Relaxed structures from a DFT study of the ligand transfer F* + AlCl(CH3)2 → CH3* + AlFCl(CH3), which hands CH3 to a top Hf atom (originally bonded to 6 F) on amorphous HfOF2

They can include metastable forms and reference structures, such as a clean host or a free molecule. Learned potentials proposed many of the starting structures, and made any amorphous part.

A slab (52 F, 26 Hf and 26 O atoms), relaxed in r2SCAN+rVV10 with the first 36 atoms held:
104
Lattice="11.8 0 0 0 11.8 0 0 0 27.5" pbc="T T F"
F 8.302 3.018 6
F 3.425 2.494 6.614
F 1.346 1.052 7.099
F 0.21 4.776 7.08
F 6.943 0.965 7.198
F 10.165 1.207 7.404
F 5.303 10.45 7.397
O 11.278 10.572 7.471
O 2.032 9.123 7.688
Hf 8.49 2.426 7.787
F 11.496 7.227 7.981
Hf 2.991 1.745 8.289
F 5.58 5.36 8.307
F 3.144 11.524 8.331
F 10.253 3.521 8.374
Hf 11.736 0.439 8.486
Hf 0.27 9.194 8.462
Hf 3.799 9.376 8.499
O 4.122 7.472 8.623
O 7.626 3.801 8.783
Hf 11.379 5.32 8.775
F 4.939 1.356 8.904
F 7.758 10.149 8.856
Hf 6.371 11.631 8.862
F 3.465 3.66 9.016
F 1.748 5.72 8.99
F 9.46 5.774 9.131
O 8.056 1.02 9.328
O 1.35 1.747 9.431
Hf 3.831 5.732 9.371
F 10.28 8.85 9.618
Hf 7.201 5.455 9.745
O 7.505 7.398 9.68
O 0.691 10.729 9.743
O 5.174 10.18 9.813
O 10.751 1.074 10.111
F 0.12 4.135 10.295
F 2.728 9.269 10.293
Hf 8.415 8.896 10.488
F 11.499 6.665 10.567
O 5.387 5.481 10.723
F 6.28 0.17 10.896
F 9.159 10.897 10.97
Hf 8.939 1.129 11.114
F 3.426 11.645 11.098
Hf 0.351 2.274 11.218
F 3.121 6.319 11.18
F 9.815 2.916 11.341
F 7.243 2.491 11.484
F 8.004 5.12 11.567
Hf 1.567 10.554 11.618
O 2.175 2.966 11.736
F 4.765 8.188 11.671
O 7.019 9.562 11.776
Hf 5.062 10.367 11.86
O 0.439 9.033 12.148
F 4.748 2.519 12.154
O 9.201 8.125 12.168
O 0.824 0.521 12.266
Hf 11.141 7.362 12.464
Hf 4.88 6.273 12.553
F 7.825 0.64 12.826
F 10.231 0.774 12.846
O 3.162 10.089 12.904
F 5.337 0.263 13.143
O 11.676 2.965 13.092
F 6.142 4.377 13.148
O 10.06 5.626 13.126
O 6.722 6.856 13.127
Hf 6.418 2.08 13.311
O 0.733 6.103 13.319
Hf 3.115 3.066 13.356
O 3.574 4.991 13.437
Hf 7.481 8.71 13.583
Hf 8.078 5.36 13.814
O 5.591 9.485 13.803
F 8.078 3.151 13.854
F 8.815 10.321 13.869
O 3.982 7.299 14.122
Hf 11.776 1.109 14.172
Hf 11.374 4.584 14.286
F 2.047 1.6 14.359
F 10.945 8.156 14.422
F 4.841 2.468 14.57
Hf 3.715 9.234 14.573
F 1.734 4.077 14.658
Hf 2.31 6.247 14.715
F 8.538 7.26 14.682
O 0.546 11.107 14.826
F 7.115 0.883 15.099
O 1.854 8.314 15.069
F 9.986 0.701 15.318
F 9.605 4.593 15.268
F 7.074 5.179 15.423
F 11.548 2.673 15.497
Hf 0.233 9.396 15.626
F 7.375 9.555 15.629
Hf 8.455 11.264 15.737
F 0.378 5.797 15.763
F 10.051 10.016 16.153
F 3.801 10.277 16.17
F 3.022 5.777 16.406
F 0.587 9.409 17.474
F 8.162 11.564 17.558

A slab (1 Al, 2 C, 1 Cl, 52 F, 6 H, 26 Hf and 26 O atoms), relaxed in r2SCAN+rVV10 with the first 36 atoms held:
114
Lattice="11.8 0 0 0 11.8 0 0 0 27.5" pbc="T T F"
F 8.302 3.018 6
F 3.425 2.494 6.614
F 1.346 1.052 7.099
F 0.21 4.776 7.08
F 6.943 0.965 7.198
F 10.165 1.207 7.404
F 5.303 10.45 7.397
O 11.278 10.572 7.471
O 2.032 9.123 7.688
Hf 8.49 2.426 7.787
F 11.496 7.227 7.981
Hf 2.991 1.745 8.289
F 5.58 5.36 8.307
F 3.144 11.524 8.331
F 10.253 3.521 8.374
Hf 11.736 0.439 8.486
Hf 0.27 9.194 8.462
Hf 3.799 9.376 8.499
O 4.122 7.472 8.623
O 7.626 3.801 8.783
Hf 11.379 5.32 8.775
F 4.939 1.356 8.904
F 7.758 10.149 8.856
Hf 6.371 11.631 8.862
F 3.465 3.66 9.016
F 1.748 5.72 8.99
F 9.46 5.774 9.131
O 8.056 1.02 9.328
O 1.35 1.747 9.431
Hf 3.831 5.732 9.371
F 10.28 8.85 9.618
Hf 7.201 5.455 9.745
O 7.505 7.398 9.68
O 0.691 10.729 9.743
O 5.174 10.18 9.813
O 10.751 1.074 10.111
F 0.141 4.138 10.286
F 2.744 9.281 10.301
Hf 8.417 8.901 10.491
F 11.469 6.659 10.597
O 5.393 5.442 10.707
F 6.257 0.18 10.897
F 9.176 10.891 10.952
Hf 8.943 1.123 11.105
Hf 0.355 2.274 11.201
F 3.137 6.304 11.179
F 3.429 11.626 11.166
F 9.785 2.931 11.293
F 7.28 2.494 11.575
F 7.982 5.129 11.596
F 4.842 8.159 11.611
Hf 1.581 10.544 11.646
O 2.196 2.918 11.731
O 7.032 9.584 11.792
Hf 5.029 10.301 11.876
O 0.45 9.008 12.1
O 0.815 0.527 12.237
F 4.81 2.488 12.188
O 9.206 8.136 12.173
Hf 4.906 6.226 12.531
Hf 11.138 7.402 12.496
F 7.824 0.56 12.808
F 10.204 0.8 12.828
O 3.169 9.973 12.939
O 11.634 2.982 13.047
O 9.989 5.619 13.106
O 6.733 6.895 13.145
F 5.316 0.204 13.181
F 6.138 4.498 13.216
Hf 3.136 2.998 13.347
O 0.666 6.036 13.296
Hf 6.437 1.957 13.355
O 3.601 4.91 13.397
Hf 7.485 8.753 13.594
Hf 8.081 5.406 13.774
O 5.581 9.475 13.829
O 3.848 7.276 13.897
F 8.875 10.314 13.88
F 7.956 3.195 13.993
Hf 11.757 1.12 14.139
Hf 11.316 4.561 14.268
F 2.035 1.557 14.365
F 11.075 8.239 14.452
F 4.88 2.429 14.604
F 1.702 4.002 14.567
Hf 2.287 6.137 14.635
F 8.578 7.267 14.662
Hf 3.733 9.102 14.663
O 0.393 11.103 14.668
F 7.168 0.796 15.1
O 1.86 8.102 15.064
F 9.974 0.784 15.318
F 9.493 4.666 15.272
F 11.495 2.723 15.47
F 6.913 5.496 15.54
F 7.443 9.557 15.628
Hf 0.487 9.448 15.666
F 0.375 5.676 15.755
F 2.596 10.315 15.844
Hf 8.589 11.214 15.782
F 10.188 10.051 16.188
F 3.077 5.577 16.272
Cl 5.019 8.072 16.677
H 8.551 7.766 17.13
Al 6.488 6.211 17.159
H 4.88 4.232 17.384
F 0.567 9.404 17.551
F 8.19 11.551 17.582
C 8.067 7.102 17.847
C 5.444 4.865 18.072
H 8.812 6.359 18.151
H 6.105 4.22 18.66
H 7.829 7.694 18.734
H 4.719 5.302 18.762

A slab (1 Al, 2 C, 1 Cl, 52 F, 6 H, 26 Hf and 26 O atoms), relaxed in r2SCAN+rVV10 with the first 36 atoms held:
114
Lattice="11.8 0 0 0 11.8 0 0 0 27.5" pbc="T T F"
F 8.302 3.018 6
F 3.425 2.494 6.614
F 1.346 1.052 7.099
F 0.21 4.776 7.08
F 6.943 0.965 7.198
F 10.165 1.207 7.404
F 5.303 10.45 7.397
O 11.278 10.572 7.471
O 2.032 9.123 7.688
Hf 8.49 2.426 7.787
F 11.496 7.227 7.981
Hf 2.991 1.745 8.289
F 5.58 5.36 8.307
F 3.144 11.524 8.331
F 10.253 3.521 8.374
Hf 11.736 0.439 8.486
Hf 0.27 9.194 8.462
Hf 3.799 9.376 8.499
O 4.122 7.472 8.623
O 7.626 3.801 8.783
Hf 11.379 5.32 8.775
F 4.939 1.356 8.904
F 7.758 10.149 8.856
Hf 6.371 11.631 8.862
F 3.465 3.66 9.016
F 1.748 5.72 8.99
F 9.46 5.774 9.131
O 8.056 1.02 9.328
O 1.35 1.747 9.431
Hf 3.831 5.732 9.371
F 10.28 8.85 9.618
Hf 7.201 5.455 9.745
O 7.505 7.398 9.68
O 0.691 10.729 9.743
O 5.174 10.18 9.813
O 10.751 1.074 10.111
F 0.123 4.131 10.291
F 2.737 9.272 10.294
Hf 8.415 8.896 10.487
F 11.491 6.65 10.572
O 5.387 5.483 10.725
F 6.282 0.167 10.897
F 9.157 10.897 10.967
Hf 8.939 1.129 11.113
F 3.429 11.641 11.101
Hf 0.35 2.273 11.218
F 3.121 6.31 11.184
F 9.813 2.918 11.337
F 7.242 2.49 11.484
F 8.003 5.125 11.569
Hf 1.569 10.549 11.617
O 2.174 2.967 11.737
F 4.764 8.184 11.671
O 7.021 9.562 11.779
Hf 5.062 10.362 11.861
O 0.457 9.006 12.094
F 4.748 2.517 12.154
O 9.199 8.123 12.167
O 0.825 0.518 12.258
Hf 11.142 7.367 12.463
Hf 4.878 6.269 12.557
F 7.827 0.641 12.83
F 10.231 0.767 12.831
O 3.16 10.091 12.917
F 5.339 0.259 13.143
O 11.673 2.958 13.091
O 10.063 5.623 13.134
O 6.718 6.856 13.14
F 6.142 4.377 13.152
Hf 6.417 2.08 13.311
O 0.732 6.118 13.348
Hf 3.114 3.056 13.357
O 3.577 4.986 13.45
Hf 7.487 8.71 13.586
Hf 8.083 5.36 13.816
O 5.59 9.474 13.803
F 8.078 3.154 13.851
F 8.82 10.323 13.878
O 3.954 7.305 14.112
Hf 11.771 1.085 14.164
Hf 11.374 4.57 14.289
F 2.047 1.574 14.352
F 10.965 8.253 14.376
F 4.837 2.464 14.57
Hf 3.721 9.236 14.581
F 1.744 4.059 14.655
Hf 2.308 6.233 14.731
F 8.555 7.263 14.678
O 0.478 11.049 14.768
F 7.099 0.901 15.097
O 1.856 8.323 15.15
F 9.956 0.74 15.294
F 9.609 4.576 15.272
F 7.084 5.183 15.43
F 11.568 2.65 15.497
F 7.383 9.56 15.631
Hf 0.233 9.374 15.702
Hf 8.448 11.283 15.732
F 0.403 5.729 15.783
F 10.063 10.105 16.204
F 3.922 10.26 16.181
F 3.039 5.78 16.425
F 11.362 7.984 17.153
F 8.131 11.588 17.553
Cl 1.103 10.26 17.867
H 2.209 7.007 18.614
Al 0.048 8.356 18.844
H 9.704 9.698 19.237
C 1.454 7.15 19.391
H 1.054 6.159 19.628
C 10.318 9.013 19.828
H 9.67 8.192 20.149
H 1.969 7.507 20.287
H 10.619 9.549 20.732

A slab (1 C, 51 F, 3 H, 26 Hf and 26 O atoms), relaxed in r2SCAN+rVV10 with the first 36 atoms held:
107
Lattice="11.8 0 0 0 11.8 0 0 0 27.5" pbc="T T F"
F 8.302 3.018 6
F 3.425 2.494 6.614
F 1.346 1.052 7.099
F 0.21 4.776 7.08
F 6.943 0.965 7.198
F 10.165 1.207 7.404
F 5.303 10.45 7.397
O 11.278 10.572 7.471
O 2.032 9.123 7.688
Hf 8.49 2.426 7.787
F 11.496 7.227 7.981
Hf 2.991 1.745 8.289
F 5.58 5.36 8.307
F 3.144 11.524 8.331
F 10.253 3.521 8.374
Hf 11.736 0.439 8.486
Hf 0.27 9.194 8.462
Hf 3.799 9.376 8.499
O 4.122 7.472 8.623
O 7.626 3.801 8.783
Hf 11.379 5.32 8.775
F 4.939 1.356 8.904
F 7.758 10.149 8.856
Hf 6.371 11.631 8.862
F 3.465 3.66 9.016
F 1.748 5.72 8.99
F 9.46 5.774 9.131
O 8.056 1.02 9.328
O 1.35 1.747 9.431
Hf 3.831 5.732 9.371
F 10.28 8.85 9.618
Hf 7.201 5.455 9.745
O 7.505 7.398 9.68
O 0.691 10.729 9.743
O 5.174 10.18 9.813
O 10.751 1.074 10.111
F 0.115 4.137 10.297
F 2.727 9.27 10.293
Hf 8.415 8.893 10.488
F 11.504 6.667 10.565
O 5.387 5.482 10.724
F 6.291 0.166 10.899
F 9.161 10.895 10.971
Hf 8.938 1.122 11.117
F 3.429 11.649 11.096
Hf 0.349 2.276 11.216
F 3.121 6.325 11.177
F 9.815 2.911 11.344
F 7.244 2.482 11.483
F 8.004 5.118 11.567
Hf 1.567 10.557 11.617
O 2.172 2.977 11.729
F 4.764 8.193 11.667
O 7.021 9.563 11.776
Hf 5.064 10.372 11.862
F 4.748 2.525 12.15
O 9.2 8.105 12.156
O 0.438 9.038 12.153
O 0.832 0.526 12.264
Hf 11.14 7.364 12.459
Hf 4.882 6.284 12.55
F 10.241 0.77 12.842
F 7.834 0.643 12.851
O 3.161 10.098 12.904
F 5.344 0.273 13.144
O 11.678 2.968 13.092
O 10.061 5.626 13.128
O 6.723 6.855 13.13
F 6.146 4.371 13.15
Hf 6.418 2.095 13.313
Hf 3.115 3.077 13.347
O 0.735 6.105 13.318
O 3.577 5.001 13.434
Hf 7.485 8.722 13.586
F 8.09 3.157 13.846
Hf 8.081 5.366 13.814
O 5.585 9.489 13.797
F 8.873 10.25 13.849
O 3.979 7.309 14.119
Hf 11.784 1.117 14.168
Hf 11.378 4.588 14.286
F 2.055 1.608 14.354
F 10.944 8.144 14.421
F 4.836 2.479 14.568
Hf 3.711 9.241 14.573
F 1.74 4.084 14.658
Hf 2.308 6.257 14.712
F 8.53 7.264 14.691
O 0.554 11.117 14.825
F 7.099 0.934 15.123
O 1.849 8.324 15.069
F 9.988 0.737 15.31
F 9.614 4.597 15.274
F 7.083 5.16 15.427
F 11.566 2.68 15.501
Hf 0.217 9.405 15.613
F 7.359 9.615 15.606
Hf 8.452 11.316 15.719
F 0.382 5.801 15.765
F 10.049 10.041 16.122
F 3.825 10.271 16.179
F 3.023 5.791 16.406
F 0.562 9.413 17.466
C 8.232 11.575 17.854
H 7.579 0.632 18.063
H 7.791 10.699 18.339
H 9.193 11.765 18.343

A slab (52 F, 26 Hf and 26 O atoms), relaxed in r2SCAN+rVV10 with the first 36 atoms held:
104
Lattice="11.8 0 0 0 11.8 0 0 0 32.5" pbc="T T F"
F 8.302 3.018 6
F 3.425 2.494 6.614
F 1.346 1.052 7.099
F 0.21 4.776 7.08
F 6.943 0.965 7.198
F 10.165 1.207 7.404
F 5.303 10.45 7.397
O 11.278 10.572 7.471
O 2.032 9.123 7.688
Hf 8.49 2.426 7.787
F 11.496 7.227 7.981
Hf 2.991 1.745 8.289
F 5.58 5.36 8.307
F 3.144 11.524 8.331
F 10.253 3.521 8.374
Hf 11.736 0.439 8.486
Hf 0.27 9.194 8.462
Hf 3.799 9.376 8.499
O 4.122 7.472 8.623
O 7.626 3.801 8.783
Hf 11.379 5.32 8.775
F 4.939 1.356 8.904
F 7.758 10.149 8.856
Hf 6.371 11.631 8.862
F 3.465 3.66 9.016
F 1.748 5.72 8.99
F 9.46 5.774 9.131
O 8.056 1.02 9.328
O 1.35 1.747 9.431
Hf 3.831 5.732 9.371
F 10.28 8.85 9.618
Hf 7.201 5.455 9.745
O 7.505 7.398 9.68
O 0.691 10.729 9.743
O 5.174 10.18 9.813
O 10.751 1.074 10.111
F 0.12 4.135 10.295
F 2.728 9.269 10.293
Hf 8.415 8.896 10.488
F 11.499 6.665 10.567
O 5.387 5.481 10.723
F 6.28 0.17 10.896
F 9.159 10.897 10.97
Hf 8.939 1.129 11.114
F 3.426 11.645 11.098
Hf 0.351 2.274 11.218
F 3.121 6.319 11.18
F 9.815 2.916 11.341
F 7.243 2.491 11.484
F 8.004 5.12 11.567
Hf 1.567 10.554 11.618
O 2.175 2.966 11.736
F 4.765 8.188 11.671
O 7.019 9.562 11.776
Hf 5.062 10.367 11.86
O 0.439 9.033 12.148
F 4.748 2.519 12.154
O 9.201 8.125 12.168
O 0.824 0.521 12.266
Hf 11.141 7.362 12.464
Hf 4.88 6.273 12.553
F 7.825 0.64 12.826
F 10.231 0.774 12.846
O 3.162 10.089 12.904
F 5.337 0.263 13.143
O 11.676 2.965 13.092
F 6.142 4.377 13.148
O 10.06 5.626 13.126
O 6.722 6.856 13.127
Hf 6.418 2.08 13.311
O 0.733 6.103 13.319
Hf 3.115 3.066 13.356
O 3.574 4.991 13.437
Hf 7.481 8.71 13.583
Hf 8.078 5.36 13.814
O 5.591 9.485 13.803
F 8.078 3.151 13.854
F 8.815 10.321 13.868
O 3.982 7.299 14.122
Hf 11.776 1.109 14.172
Hf 11.374 4.584 14.286
F 2.047 1.6 14.359
F 10.945 8.156 14.422
F 4.841 2.468 14.57
Hf 3.715 9.234 14.573
F 1.734 4.077 14.658
Hf 2.31 6.247 14.715
F 8.538 7.26 14.682
O 0.546 11.107 14.826
F 7.115 0.883 15.099
O 1.853 8.314 15.069
F 9.986 0.701 15.318
F 9.605 4.593 15.268
F 7.074 5.179 15.423
F 11.548 2.673 15.497
Hf 0.233 9.396 15.626
F 7.375 9.555 15.629
Hf 8.455 11.264 15.737
F 0.378 5.797 15.763
F 10.051 10.016 16.153
F 3.801 10.277 16.17
F 3.022 5.777 16.406
F 0.586 9.409 17.474
F 8.162 11.564 17.558

A slab (1 C, 51 F, 3 H, 26 Hf and 26 O atoms), relaxed in r2SCAN+rVV10 with the first 36 atoms held:
107
Lattice="11.8 0 0 0 11.8 0 0 0 32.5" pbc="T T F"
F 8.302 3.018 6
F 3.425 2.494 6.614
F 1.346 1.052 7.099
F 0.21 4.776 7.08
F 6.943 0.965 7.198
F 10.165 1.207 7.404
F 5.303 10.45 7.397
O 11.278 10.572 7.471
O 2.032 9.123 7.688
Hf 8.49 2.426 7.787
F 11.496 7.227 7.981
Hf 2.991 1.745 8.289
F 5.58 5.36 8.307
F 3.144 11.524 8.331
F 10.253 3.521 8.374
Hf 11.736 0.439 8.486
Hf 0.27 9.194 8.462
Hf 3.799 9.376 8.499
O 4.122 7.472 8.623
O 7.626 3.801 8.783
Hf 11.379 5.32 8.775
F 4.939 1.356 8.904
F 7.758 10.149 8.856
Hf 6.371 11.631 8.862
F 3.465 3.66 9.016
F 1.748 5.72 8.99
F 9.46 5.774 9.131
O 8.056 1.02 9.328
O 1.35 1.747 9.431
Hf 3.831 5.732 9.371
F 10.28 8.85 9.618
Hf 7.201 5.455 9.745
O 7.505 7.398 9.68
O 0.691 10.729 9.743
O 5.174 10.18 9.813
O 10.751 1.074 10.111
F 0.115 4.137 10.297
F 2.727 9.271 10.293
Hf 8.416 8.893 10.487
F 11.505 6.667 10.565
O 5.387 5.482 10.724
F 6.292 0.165 10.9
F 9.162 10.895 10.972
Hf 8.938 1.122 11.118
F 3.43 11.649 11.096
Hf 0.349 2.276 11.216
F 3.121 6.325 11.177
F 9.816 2.909 11.346
F 7.246 2.481 11.485
F 8.005 5.116 11.566
Hf 1.567 10.557 11.618
O 2.172 2.977 11.729
F 4.764 8.193 11.666
O 7.021 9.563 11.776
Hf 5.064 10.372 11.862
F 4.748 2.522 12.152
O 9.201 8.104 12.155
O 0.438 9.038 12.152
O 0.831 0.527 12.264
Hf 4.881 6.285 12.55
Hf 11.141 7.364 12.459
F 10.239 0.769 12.844
F 7.835 0.641 12.854
O 3.161 10.097 12.905
F 5.347 0.272 13.147
O 11.678 2.968 13.093
F 6.147 4.368 13.149
O 10.062 5.626 13.127
O 6.723 6.854 13.125
Hf 6.419 2.095 13.316
Hf 3.116 3.077 13.347
O 0.735 6.106 13.319
O 3.577 5.001 13.434
Hf 7.483 8.718 13.584
F 8.091 3.158 13.847
Hf 8.081 5.364 13.811
O 5.584 9.486 13.794
F 8.874 10.246 13.849
O 3.98 7.309 14.12
Hf 11.783 1.118 14.17
Hf 11.378 4.589 14.286
F 2.055 1.609 14.354
F 10.945 8.146 14.421
F 4.836 2.479 14.569
Hf 3.712 9.241 14.574
F 1.741 4.085 14.658
Hf 2.309 6.257 14.712
F 8.533 7.263 14.687
O 0.559 11.118 14.823
F 7.103 0.941 15.127
O 1.851 8.323 15.067
F 9.992 0.738 15.317
F 9.613 4.598 15.273
F 7.079 5.172 15.422
F 11.566 2.683 15.502
Hf 0.22 9.406 15.612
F 7.359 9.607 15.6
Hf 8.449 11.311 15.71
F 0.381 5.801 15.765
F 10.057 10.05 16.125
F 3.831 10.272 16.179
F 3.021 5.794 16.409
F 0.572 9.41 17.463
C 8.158 11.519 17.839
H 7.144 0.085 18.043
H 8.857 0.461 18.247
H 8.299 10.593 18.401

A slab (1 C, 51 F, 3 H, 26 Hf and 26 O atoms), relaxed in r2SCAN+rVV10 with the first 36 atoms held:
107
Lattice="11.8 0 0 0 11.8 0 0 0 32.5" pbc="T T F"
F 8.302 3.018 6
F 3.425 2.494 6.614
F 1.346 1.052 7.099
F 0.21 4.776 7.08
F 6.943 0.965 7.198
F 10.165 1.207 7.404
F 5.303 10.45 7.397
O 11.278 10.572 7.471
O 2.032 9.123 7.688
Hf 8.49 2.426 7.787
F 11.496 7.227 7.981
Hf 2.991 1.745 8.289
F 5.58 5.36 8.307
F 3.144 11.524 8.331
F 10.253 3.521 8.374
Hf 11.736 0.439 8.486
Hf 0.27 9.194 8.462
Hf 3.799 9.376 8.499
O 4.122 7.472 8.623
O 7.626 3.801 8.783
Hf 11.379 5.32 8.775
F 4.939 1.356 8.904
F 7.758 10.149 8.856
Hf 6.371 11.631 8.862
F 3.465 3.66 9.016
F 1.748 5.72 8.99
F 9.46 5.774 9.131
O 8.056 1.02 9.328
O 1.35 1.747 9.431
Hf 3.831 5.732 9.371
F 10.28 8.85 9.618
Hf 7.201 5.455 9.745
O 7.505 7.398 9.68
O 0.691 10.729 9.743
O 5.174 10.18 9.813
O 10.751 1.074 10.111
F 0.12 4.132 10.294
F 2.73 9.266 10.292
Hf 8.414 8.896 10.494
F 11.503 6.662 10.566
O 5.389 5.48 10.725
F 6.281 0.172 10.897
F 9.159 10.897 10.969
Hf 8.938 1.129 11.113
F 3.426 11.645 11.095
Hf 0.35 2.271 11.219
F 3.125 6.316 11.183
F 9.813 2.917 11.341
F 7.245 2.493 11.494
F 8 5.123 11.57
Hf 1.567 10.553 11.615
O 2.174 2.967 11.737
F 4.771 8.185 11.678
O 7.023 9.568 11.786
Hf 5.066 10.367 11.86
O 0.444 9.027 12.143
F 4.75 2.523 12.16
O 9.21 8.124 12.166
O 0.828 0.518 12.264
Hf 11.143 7.359 12.461
Hf 4.887 6.267 12.557
F 7.827 0.637 12.83
F 10.237 0.768 12.822
O 3.161 10.087 12.898
F 5.329 0.265 13.141
O 11.676 2.957 13.094
O 10.066 5.612 13.116
O 6.722 6.858 13.147
F 6.143 4.382 13.157
Hf 6.416 2.071 13.316
O 0.736 6.098 13.322
Hf 3.112 3.062 13.358
O 3.574 4.989 13.442
Hf 7.481 8.716 13.605
Hf 8.085 5.358 13.811
O 5.588 9.5 13.806
F 8.064 3.147 13.88
F 8.803 10.305 13.894
O 3.987 7.298 14.126
Hf 11.766 1.096 14.17
Hf 11.375 4.578 14.283
F 2.044 1.598 14.359
F 10.959 8.155 14.419
F 4.842 2.465 14.576
Hf 3.705 9.229 14.563
F 1.734 4.072 14.665
Hf 2.31 6.242 14.716
F 8.583 7.251 14.661
O 0.57 11.1 14.821
F 7.096 0.84 15.104
O 1.856 8.309 15.07
F 9.985 0.646 15.27
F 9.607 4.596 15.268
F 7.082 5.221 15.431
F 11.534 2.657 15.496
Hf 0.237 9.398 15.627
F 0.38 5.792 15.765
Hf 8.425 11.222 15.757
H 6.733 8.352 15.851
C 7.155 9.342 16.071
F 10.063 10.002 16.158
F 3.85 10.245 16.18
F 3.025 5.78 16.411
H 6.291 9.918 16.439
H 7.78 9.106 16.948
F 0.606 9.413 17.474
F 8.271 11.669 17.574

A slab (1 C, 51 F, 3 H, 26 Hf and 26 O atoms), relaxed in r2SCAN+rVV10 with the first 36 atoms held:
107
Lattice="11.8 0 0 0 11.8 0 0 0 32.5" pbc="T T F"
F 8.302 3.018 6
F 3.425 2.494 6.614
F 1.346 1.052 7.099
F 0.21 4.776 7.08
F 6.943 0.965 7.198
F 10.165 1.207 7.404
F 5.303 10.45 7.397
O 11.278 10.572 7.471
O 2.032 9.123 7.688
Hf 8.49 2.426 7.787
F 11.496 7.227 7.981
Hf 2.991 1.745 8.289
F 5.58 5.36 8.307
F 3.144 11.524 8.331
F 10.253 3.521 8.374
Hf 11.736 0.439 8.486
Hf 0.27 9.194 8.462
Hf 3.799 9.376 8.499
O 4.122 7.472 8.623
O 7.626 3.801 8.783
Hf 11.379 5.32 8.775
F 4.939 1.356 8.904
F 7.758 10.149 8.856
Hf 6.371 11.631 8.862
F 3.465 3.66 9.016
F 1.748 5.72 8.99
F 9.46 5.774 9.131
O 8.056 1.02 9.328
O 1.35 1.747 9.431
Hf 3.831 5.732 9.371
F 10.28 8.85 9.618
Hf 7.201 5.455 9.745
O 7.505 7.398 9.68
O 0.691 10.729 9.743
O 5.174 10.18 9.813
O 10.751 1.074 10.111
F 0.13 4.133 10.291
F 2.735 9.273 10.287
F 11.536 6.679 10.537
Hf 8.415 8.9 10.508
O 5.404 5.467 10.75
F 6.287 0.169 10.894
F 9.148 10.894 10.955
Hf 8.93 1.141 11.114
F 3.436 11.662 11.094
Hf 0.352 2.262 11.226
F 3.132 6.337 11.176
F 9.806 2.936 11.304
F 7.243 2.514 11.517
F 8.036 5.064 11.545
Hf 1.6 10.591 11.61
F 4.768 8.2 11.688
O 2.181 2.946 11.756
O 7.027 9.545 11.802
Hf 5.101 10.383 11.879
O 0.479 9.041 12.128
F 4.795 2.607 12.212
O 9.223 8.089 12.18
O 0.828 0.519 12.27
Hf 11.204 7.402 12.428
Hf 4.876 6.316 12.565
F 7.828 0.64 12.805
F 10.246 0.788 12.766
O 3.194 10.1 12.901
O 10.107 5.567 12.976
F 5.364 0.289 13.148
O 11.656 2.971 13.09
O 6.761 6.811 13.109
O 0.733 6.09 13.307
Hf 6.471 2.09 13.385
Hf 3.121 3.062 13.378
F 6.23 4.391 13.446
O 3.587 5.002 13.435
Hf 8.24 5.362 13.593
Hf 7.52 8.72 13.648
F 8.222 3.235 13.763
O 5.618 9.491 13.844
F 8.735 10.348 13.884
Hf 11.693 1.098 14.195
O 4.007 7.309 14.156
Hf 11.39 4.574 14.274
F 1.988 1.638 14.375
F 10.957 8.089 14.386
F 4.82 2.441 14.6
Hf 3.714 9.261 14.589
F 1.72 4.097 14.653
Hf 2.306 6.275 14.713
F 8.512 7.058 14.711
O 0.536 11.114 14.802
O 1.839 8.31 15.022
F 7.251 1.19 15.068
F 9.929 0.667 15.199
F 9.517 4.719 15.203
F 11.46 2.734 15.491
Hf 0.185 9.415 15.612
F 7.555 9.247 15.651
F 0.36 5.793 15.758
Hf 8.306 11.246 15.932
F 10.037 9.873 16.048
F 3.629 10.317 16.166
F 3.021 5.777 16.399
F 6.627 11.284 16.804
F 0.623 9.432 17.44
H 10.252 0.063 17.885
C 9.165 11.776 17.861
H 8.728 0.937 18.162
H 8.858 11.045 18.616
